Relaxed structures: P4/mmm SrNb4O6(001) on P-3m1 Nd2O2S(0001)

5 cells of SrNb4O6(001) on 6 of Nd2O2S(0001), with [100] along [11-20]; the film is strained by −1.2% and −4.9% in the plane and +1.8% along its normal. The learned potential PET-MAD placed the film on the substrate, for up to three pairs of terminations. DFT then relaxed up to 6 Å on each side of the interface, with the rest of the substrate held and the rest of the film rigid, and the same atoms of each slab alone.

The interface (40 Nb, 36 Nd, 96 O, 18 S and 10 Sr atoms), relaxed in r2SCAN+rVV10:
200
Lattice="3.9576 0 0 0 20.5642 0 0 0 50.4" pbc="T T F"
O 3.953 2.282 7.312
O 1.974 5.71 7.312
O 3.953 9.137 7.312
O 1.974 12.564 7.312
O 3.953 15.992 7.312
O 1.974 19.419 7.312
Nd 1.973 1.139 7.91
Nd 3.952 4.567 7.91
Nd 1.973 7.994 7.91
Nd 3.952 11.422 7.91
Nd 1.973 14.849 7.91
Nd 3.952 18.276 7.91
S 3.954 0.002 9.904
S 1.975 3.429 9.904
S 3.954 6.856 9.904
S 1.975 10.284 9.904
S 3.954 13.711 9.904
S 1.975 17.138 9.904
Nd 3.951 2.282 11.882
Nd 1.972 5.709 11.882
Nd 3.951 9.137 11.882
Nd 1.972 12.564 11.882
Nd 3.951 15.991 11.882
Nd 1.972 19.419 11.882
O 1.979 1.143 12.555
O 0 4.57 12.555
O 1.979 7.997 12.555
O 0 11.425 12.555
O 1.979 14.852 12.555
O 0 18.279 12.555
O 0 2.285 14.312
O 1.979 5.712 14.312
O 0 9.14 14.312
O 1.979 12.567 14.312
O 0 15.994 14.312
O 1.979 19.422 14.312
Nd 1.979 1.143 14.928
Nd 0 4.57 14.928
Nd 1.979 7.997 14.928
Nd 0 11.425 14.928
Nd 1.979 14.852 14.928
Nd 0 18.279 14.928
S 0 0 16.838
S 1.979 3.427 16.838
S 0 6.855 16.838
S 1.979 10.282 16.838
S 0 13.71 16.838
S 1.979 17.137 16.838
Nd 0 2.285 18.747
Nd 1.979 5.712 18.747
Nd 0 9.14 18.747
Nd 1.979 12.567 18.747
Nd 0 15.994 18.747
Nd 1.979 19.422 18.747
O 1.979 1.143 19.364
O 0 4.57 19.364
O 1.979 7.997 19.364
O 0 11.425 19.364
O 1.979 14.852 19.364
O 0 18.279 19.364
O 0 2.285 21.121
O 1.979 5.712 21.121
O 0 9.14 21.121
O 1.979 12.567 21.121
O 0 15.994 21.121
O 1.979 19.422 21.121
Nd 0.003 11.408 21.742
Nd 1.97 14.839 21.685
Nd 3.955 18.317 21.687
Nd 1.981 1.147 21.769
Nd 0.003 4.562 21.782
Nd 1.98 7.989 21.777
S 1.962 17.184 23.471
S 3.897 13.667 23.614
S 2.001 10.359 23.729
S 0.024 20.497 23.685
S 1.991 3.372 23.751
S 0.012 6.869 23.767
Nd 3.957 16.01 25.123
Nd 1.796 19.177 25.636
Nd 0.273 2.085 25.739
Nd 0.23 9.344 25.706
Nd 1.802 5.707 25.773
Nd 1.73 12.858 25.756
O 2.007 15.225 26.102
O 3.705 18.023 26.142
O 3.693 11.675 26.238
O 2.335 0.773 26.292
O 3.733 4.371 26.282
O 2.255 8.072 26.266
O 1.254 13.511 28.207
O 1.408 18.623 28.22
O 0.821 1.985 28.28
O 1.339 5.889 28.258
O 0.947 9.857 28.304
Sr 3.051 16.46 28.314
Sr 3.146 3.936 28.608
Sr 2.969 7.951 28.607
Sr 3.253 11.942 28.634
Sr 3.134 20.449 28.556
O 1.157 16.197 29.858
Nb 1.183 14.129 30.107
O 3.167 14.161 30.105
Nb 1.185 18.294 30.188
O 3.188 18.273 30.209
Nb 1.081 1.843 30.284
O 3.036 1.834 30.296
O 1.12 3.878 30.334
Nb 1.152 5.913 30.302
O 3.148 5.915 30.282
O 1.111 7.931 30.326
Nb 1.102 9.984 30.313
O 3.066 9.974 30.312
O 1.135 20.356 30.323
O 1.146 12.025 30.441
O 1.184 14.253 32.096
O 1.208 18.145 32.148
O 1.06 1.822 32.228
O 1.18 5.898 32.233
O 1.089 9.921 32.247
Sr 3.111 3.841 32.407
Sr 3.116 7.969 32.41
Sr 3.114 12.102 32.353
Sr 3.137 16.167 32.364
Sr 3.115 20.3 32.37
O 3.12 1.787 34.183
O 1.141 3.843 34.182
O 3.12 5.9 34.183
O 1.141 7.955 34.182
O 3.12 10.013 34.183
O 1.141 12.068 34.182
O 3.12 14.125 34.183
O 1.141 16.181 34.182
O 3.12 18.238 34.183
O 1.141 20.294 34.182
Nb 1.141 1.786 34.343
Nb 1.141 5.899 34.343
Nb 1.141 10.011 34.343
Nb 1.141 14.124 34.343
Nb 1.141 18.237 34.343
Nb 3.119 1.786 36.339
Nb 1.14 3.842 36.333
Nb 3.119 5.899 36.339
Nb 1.14 7.955 36.333
Nb 3.119 10.012 36.339
Nb 1.14 12.067 36.333
Nb 3.119 14.125 36.339
Nb 1.14 16.18 36.333
Nb 3.119 18.238 36.339
Nb 1.14 20.293 36.333
O 3.119 3.843 36.422
O 3.119 7.956 36.422
O 3.119 12.069 36.422
O 3.119 16.182 36.422
O 3.119 20.294 36.422
Nb 1.141 1.787 38.497
O 3.12 1.787 38.495
O 1.142 3.843 38.495
Nb 1.141 5.899 38.497
O 3.12 5.9 38.495
O 1.142 7.956 38.495
Nb 1.141 10.012 38.497
O 3.12 10.013 38.495
O 1.142 12.069 38.495
Nb 1.141 14.125 38.497
O 3.12 14.126 38.495
O 1.142 16.182 38.495
Nb 1.141 18.238 38.497
O 3.12 18.239 38.495
O 1.142 20.295 38.495
O 3.121 3.843 40.501
O 3.121 7.956 40.501
O 3.121 12.068 40.501
O 3.121 16.181 40.501
O 3.121 20.294 40.501
Nb 3.12 1.786 40.709
Nb 1.142 3.834 40.732
Nb 3.12 5.898 40.709
Nb 1.142 7.947 40.732
Nb 3.12 10.011 40.709
Nb 1.142 12.06 40.732
Nb 3.12 14.124 40.709
Nb 1.142 16.173 40.732
Nb 3.12 18.237 40.709
Nb 1.142 20.285 40.732
Nb 1.142 1.791 42.662
Nb 1.142 5.904 42.662
Nb 1.142 10.017 42.662
Nb 1.142 14.13 42.662
Nb 1.142 18.243 42.662
O 3.119 1.785 42.805
O 1.139 3.845 42.778
O 3.119 5.898 42.805
O 1.139 7.958 42.778
O 3.119 10.011 42.805
O 1.139 12.071 42.778
O 3.119 14.124 42.805
O 1.139 16.183 42.778
O 3.119 18.237 42.805
O 1.139 20.296 42.778

The strained slab of P4/mmm SrNb4O6(001) alone (40 Nb, 60 O and 10 Sr atoms), relaxed in r2SCAN+rVV10:
110
Lattice="3.9576 0 0 0 20.5642 0 0 0 28" pbc="T T F"
O 1.129 1.779 6.744
O 1.129 5.895 6.744
O 1.129 10.005 6.744
O 1.128 14.115 6.744
O 1.128 18.232 6.744
Sr 3.102 3.812 6.975
Sr 3.102 7.925 6.975
Sr 3.102 12.04 6.975
Sr 3.103 16.152 6.975
Sr 3.102 20.264 6.975
Nb 1.125 1.764 8.705
O 3.105 1.766 8.7
O 1.125 3.824 8.7
Nb 1.125 5.877 8.704
O 3.105 5.878 8.7
O 1.125 7.937 8.703
Nb 1.125 9.99 8.705
O 3.105 9.991 8.7
O 1.125 12.05 8.703
Nb 1.125 14.103 8.705
O 3.105 14.104 8.7
O 1.125 16.162 8.7
Nb 1.125 18.216 8.705
O 3.105 18.218 8.7
O 1.125 20.275 8.703
O 1.127 1.771 10.678
O 1.127 5.882 10.678
O 1.127 9.996 10.679
O 1.126 14.109 10.678
O 1.126 18.22 10.678
Sr 3.104 3.823 10.863
Sr 3.104 7.935 10.863
Sr 3.104 12.047 10.863
Sr 3.104 16.161 10.864
Sr 3.105 20.273 10.863
O 3.105 1.767 12.662
O 1.126 3.823 12.661
O 3.105 5.88 12.662
O 1.126 7.936 12.661
O 3.105 9.993 12.662
O 1.126 12.049 12.661
O 3.105 14.106 12.662
O 1.126 16.162 12.661
O 3.105 18.219 12.662
O 1.126 20.274 12.661
Nb 1.126 1.766 12.822
Nb 1.126 5.879 12.822
Nb 1.126 9.992 12.822
Nb 1.126 14.105 12.822
Nb 1.126 18.218 12.822
Nb 3.104 1.766 14.819
Nb 1.125 3.822 14.813
Nb 3.104 5.879 14.819
Nb 1.125 7.935 14.813
Nb 3.104 9.992 14.819
Nb 1.125 12.048 14.813
Nb 3.104 14.105 14.819
Nb 1.125 16.161 14.813
Nb 3.104 18.218 14.819
Nb 1.125 20.273 14.813
O 3.104 3.823 14.902
O 3.104 7.936 14.902
O 3.104 12.049 14.902
O 3.104 16.162 14.902
O 3.104 20.275 14.902
Nb 1.126 1.767 16.976
O 3.105 1.768 16.974
O 1.127 3.824 16.975
Nb 1.126 5.88 16.976
O 3.105 5.88 16.974
O 1.127 7.936 16.975
Nb 1.126 9.993 16.976
O 3.105 9.993 16.974
O 1.127 12.049 16.975
Nb 1.126 14.106 16.976
O 3.105 14.106 16.974
O 1.127 16.162 16.975
Nb 1.126 18.218 16.976
O 3.105 18.219 16.974
O 1.127 20.275 16.975
O 3.106 3.823 18.98
O 3.106 7.936 18.98
O 3.106 12.049 18.98
O 3.106 16.162 18.98
O 3.106 20.275 18.98
Nb 3.105 1.766 19.189
Nb 1.127 3.814 19.212
Nb 3.105 5.879 19.189
Nb 1.127 7.927 19.212
Nb 3.105 9.992 19.189
Nb 1.127 12.04 19.212
Nb 3.105 14.104 19.189
Nb 1.127 16.153 19.212
Nb 3.105 18.217 19.189
Nb 1.127 20.266 19.212
Nb 1.127 1.772 21.141
Nb 1.127 5.885 21.141
Nb 1.127 9.998 21.141
Nb 1.127 14.11 21.141
Nb 1.127 18.223 21.141
O 3.104 1.766 21.285
O 1.124 3.825 21.258
O 3.104 5.879 21.285
O 1.124 7.938 21.258
O 3.104 9.991 21.285
O 1.124 12.051 21.258
O 3.104 14.104 21.285
O 1.124 16.164 21.258
O 3.104 18.217 21.285
O 1.124 20.277 21.258

The interface (40 Nb, 36 Nd, 96 O, 18 S and 10 Sr atoms), relaxed in r2SCAN+rVV10:
200
Lattice="3.9576 0 0 0 20.5642 0 0 0 50.4" pbc="T T F"
O 3.953 2.282 7.314
O 1.974 5.71 7.314
O 3.953 9.137 7.314
O 1.974 12.564 7.314
O 3.953 15.992 7.314
O 1.974 19.419 7.314
Nd 1.973 1.139 7.912
Nd 3.952 4.567 7.912
Nd 1.973 7.994 7.912
Nd 3.952 11.422 7.912
Nd 1.973 14.849 7.912
Nd 3.952 18.276 7.912
S 3.954 0.002 9.906
S 1.975 3.429 9.906
S 3.954 6.856 9.906
S 1.975 10.284 9.906
S 3.954 13.711 9.906
S 1.975 17.138 9.906
Nd 3.951 2.282 11.884
Nd 1.972 5.709 11.884
Nd 3.951 9.137 11.884
Nd 1.972 12.564 11.884
Nd 3.951 15.991 11.884
Nd 1.972 19.419 11.884
O 1.979 1.143 12.557
O 0 4.57 12.557
O 1.979 7.997 12.557
O 0 11.425 12.557
O 1.979 14.852 12.557
O 0 18.279 12.557
O 0 2.285 14.314
O 1.979 5.712 14.314
O 0 9.14 14.314
O 1.979 12.567 14.314
O 0 15.994 14.314
O 1.979 19.422 14.314
Nd 1.979 1.143 14.93
Nd 0 4.57 14.93
Nd 1.979 7.997 14.93
Nd 0 11.425 14.93
Nd 1.979 14.852 14.93
Nd 0 18.279 14.93
S 0 0 16.84
S 1.979 3.427 16.84
S 0 6.855 16.84
S 1.979 10.282 16.84
S 0 13.71 16.84
S 1.979 17.137 16.84
Nd 0 2.285 18.749
Nd 1.979 5.712 18.749
Nd 0 9.14 18.749
Nd 1.979 12.567 18.749
Nd 0 15.994 18.749
Nd 1.979 19.422 18.749
O 1.979 1.143 19.365
O 0 4.57 19.365
O 1.979 7.997 19.365
O 0 11.425 19.365
O 1.979 14.852 19.365
O 0 18.279 19.365
O 0 2.285 21.123
O 1.979 5.712 21.123
O 0 9.14 21.123
O 1.979 12.567 21.123
O 0 15.994 21.123
O 1.979 19.422 21.123
Nd 1.981 1.145 21.747
Nd 0.006 4.577 21.708
Nd 1.967 8.007 21.714
Nd 3.951 11.426 21.75
Nd 1.98 14.834 21.78
Nd 0.003 18.272 21.77
S 3.904 6.811 23.498
S 2.038 3.437 23.62
S 1.939 10.308 23.607
S 0.008 0.044 23.753
S 0.021 13.676 23.766
S 2.001 17.149 23.777
Nd 1.843 5.791 25.423
Nd 3.896 8.972 25.404
Nd 0.182 2.514 25.578
Nd 1.872 12.363 25.745
Nd 0.111 15.971 25.706
Nd 1.898 19.59 25.745
O 1.901 7.956 25.861
O 3.824 4.803 26.125
O 2.242 1.363 26.228
O 3.796 11.121 26.21
O 3.769 18.327 26.241
O 2.224 14.673 26.28
O 1.347 5.936 28.257
Nb 3.349 5.855 28.342
O 3.31 8.019 28.303
O 1.277 10.078 28.317
O 3.286 16.249 28.273
O 1.359 18.329 28.346
O 3.154 20.322 28.317
Nb 2.889 1.77 28.395
O 0.945 1.932 28.394
O 3.081 3.83 28.428
Nb 3.271 10.179 28.362
O 3.002 12.196 28.4
O 0.984 14.033 28.418
Nb 2.939 14.247 28.371
Nb 3.361 18.289 28.411
Nb 3.23 8.009 30.304
Nb 3.151 3.913 30.442
Nb 1.233 5.959 30.385
Nb 1.211 10.06 30.415
Nb 3.143 12.104 30.446
Nb 3.173 16.22 30.392
Nb 3.158 20.352 30.416
Nb 1.135 1.849 30.479
Nb 1.153 14.17 30.484
Nb 1.23 18.292 30.459
O 1.172 3.906 30.64
O 1.252 8.008 30.58
O 1.164 12.116 30.642
O 1.193 16.237 30.617
O 1.178 20.348 30.628
O 1.167 1.846 32.639
Nb 3.145 1.84 32.624
O 3.162 3.901 32.645
O 1.204 5.962 32.603
Nb 3.183 5.966 32.627
O 3.189 8.009 32.615
O 1.2 10.058 32.616
Nb 3.18 10.053 32.625
O 3.16 12.119 32.639
O 1.169 14.168 32.643
Nb 3.147 14.182 32.617
O 3.169 16.236 32.61
O 1.201 18.29 32.626
Nb 3.181 18.292 32.625
O 3.163 20.349 32.623
O 1.188 3.896 34.686
O 1.188 8.009 34.686
O 1.188 12.122 34.686
O 1.188 16.235 34.686
O 1.188 20.348 34.686
Nb 1.189 1.839 34.772
Nb 3.167 3.895 34.776
Nb 1.189 5.952 34.772
Nb 3.167 8.008 34.776
Nb 1.189 10.065 34.772
Nb 3.167 12.121 34.776
Nb 1.189 14.178 34.772
Nb 3.167 16.234 34.776
Nb 1.189 18.291 34.772
Nb 3.167 20.347 34.776
Nb 3.167 1.839 36.768
Nb 3.167 5.952 36.768
Nb 3.167 10.065 36.768
Nb 3.167 14.178 36.768
Nb 3.167 18.29 36.768
O 1.189 1.841 36.927
O 3.167 3.896 36.928
O 1.189 5.954 36.927
O 3.167 8.009 36.928
O 1.189 10.066 36.927
O 3.167 12.121 36.928
O 1.189 14.179 36.927
O 3.167 16.234 36.928
O 1.189 18.292 36.927
O 3.167 20.347 36.928
Sr 1.19 3.897 38.712
Sr 1.19 8.01 38.712
Sr 1.19 12.123 38.712
Sr 1.19 16.236 38.712
Sr 1.19 20.349 38.712
O 3.16 1.834 38.913
O 3.16 5.947 38.913
O 3.16 10.059 38.913
O 3.16 14.172 38.913
O 3.16 18.285 38.913
O 1.186 1.843 40.895
Nb 3.166 1.839 40.884
O 3.168 3.894 40.896
O 1.186 5.955 40.895
Nb 3.166 5.952 40.884
O 3.168 8.006 40.896
O 1.186 10.068 40.895
Nb 3.166 10.065 40.884
O 3.168 12.119 40.896
O 1.186 14.181 40.895
Nb 3.166 14.178 40.884
O 3.168 16.232 40.896
O 1.186 18.294 40.895
Nb 3.166 18.291 40.884
O 3.168 20.345 40.896
Sr 1.196 3.903 42.616
Sr 1.196 8.015 42.616
Sr 1.196 12.128 42.616
Sr 1.196 16.241 42.616
Sr 1.196 20.354 42.616
O 3.156 1.823 42.874
O 3.156 5.936 42.874
O 3.156 10.049 42.874
O 3.156 14.162 42.874
O 3.156 18.275 42.874

The strained slab of P4/mmm SrNb4O6(001) alone (40 Nb, 60 O and 10 Sr atoms), relaxed in r2SCAN+rVV10:
110
Lattice="3.9576 0 0 0 20.5642 0 0 0 28" pbc="T T F"
O 1.177 1.837 6.745
O 1.177 5.949 6.745
O 1.177 10.062 6.745
O 1.177 14.175 6.745
O 1.177 18.288 6.745
Nb 3.156 1.836 6.846
O 3.156 3.893 6.77
Nb 3.156 5.949 6.846
O 3.156 8.005 6.77
Nb 3.156 10.062 6.846
O 3.156 12.118 6.77
Nb 3.156 14.174 6.846
O 3.156 16.231 6.77
Nb 3.156 18.287 6.846
O 3.156 20.344 6.77
Nb 1.177 1.835 8.849
Nb 3.156 3.89 8.807
Nb 1.177 5.948 8.849
Nb 3.156 8.002 8.807
Nb 1.177 10.061 8.849
Nb 3.156 12.116 8.807
Nb 1.177 14.174 8.849
Nb 3.156 16.228 8.807
Nb 1.177 18.287 8.849
Nb 3.156 20.341 8.807
O 1.177 3.892 9.037
O 1.177 8.004 9.037
O 1.177 12.117 9.037
O 1.177 16.23 9.037
O 1.177 20.343 9.037
O 1.177 1.836 11.031
Nb 3.156 1.836 11.046
O 3.156 3.893 11.04
O 1.177 5.949 11.031
Nb 3.156 5.949 11.045
O 3.156 8.005 11.04
O 1.177 10.062 11.031
Nb 3.156 10.062 11.046
O 3.156 12.118 11.04
O 1.177 14.175 11.031
Nb 3.156 14.174 11.045
O 3.156 16.231 11.04
O 1.177 18.288 11.031
Nb 3.156 18.287 11.046
O 3.156 20.344 11.04
O 1.177 3.892 13.096
O 1.177 8.005 13.096
O 1.177 12.118 13.096
O 1.177 16.231 13.096
O 1.177 20.344 13.096
Nb 1.178 1.836 13.182
Nb 3.156 3.892 13.186
Nb 1.178 5.949 13.182
Nb 3.156 8.004 13.186
Nb 1.178 10.061 13.182
Nb 3.156 12.117 13.186
Nb 1.178 14.174 13.182
Nb 3.156 16.23 13.186
Nb 1.178 18.287 13.182
Nb 3.156 20.343 13.186
Nb 3.156 1.835 15.178
Nb 3.156 5.948 15.178
Nb 3.156 10.061 15.178
Nb 3.156 14.174 15.178
Nb 3.156 18.287 15.178
O 1.178 1.837 15.336
O 3.157 3.892 15.337
O 1.178 5.95 15.336
O 3.157 8.005 15.337
O 1.178 10.062 15.336
O 3.157 12.118 15.337
O 1.178 14.175 15.336
O 3.157 16.23 15.337
O 1.178 18.288 15.336
O 3.157 20.343 15.337
Sr 1.179 3.893 17.122
Sr 1.179 8.006 17.122
Sr 1.179 12.119 17.122
Sr 1.179 16.232 17.122
Sr 1.179 20.345 17.122
O 3.149 1.83 17.323
O 3.149 5.943 17.323
O 3.149 10.056 17.323
O 3.149 14.168 17.323
O 3.149 18.281 17.323
O 1.175 1.839 19.305
Nb 3.155 1.835 19.294
O 3.157 3.89 19.305
Nb 3.155 5.948 19.294
O 1.175 5.951 19.305
O 3.157 8.002 19.305
O 1.175 10.064 19.305
Nb 3.155 10.061 19.294
O 3.157 12.115 19.305
O 1.175 14.177 19.305
Nb 3.155 14.174 19.294
O 3.157 16.228 19.305
O 1.175 18.29 19.305
Nb 3.155 18.287 19.294
O 3.157 20.341 19.305
Sr 1.185 3.899 21.025
Sr 1.185 8.012 21.025
Sr 1.185 12.124 21.025
Sr 1.185 16.237 21.025
Sr 1.185 20.35 21.025
O 3.145 1.819 21.283
O 3.145 5.932 21.283
O 3.145 10.045 21.283
O 3.145 14.158 21.283
O 3.145 18.271 21.283
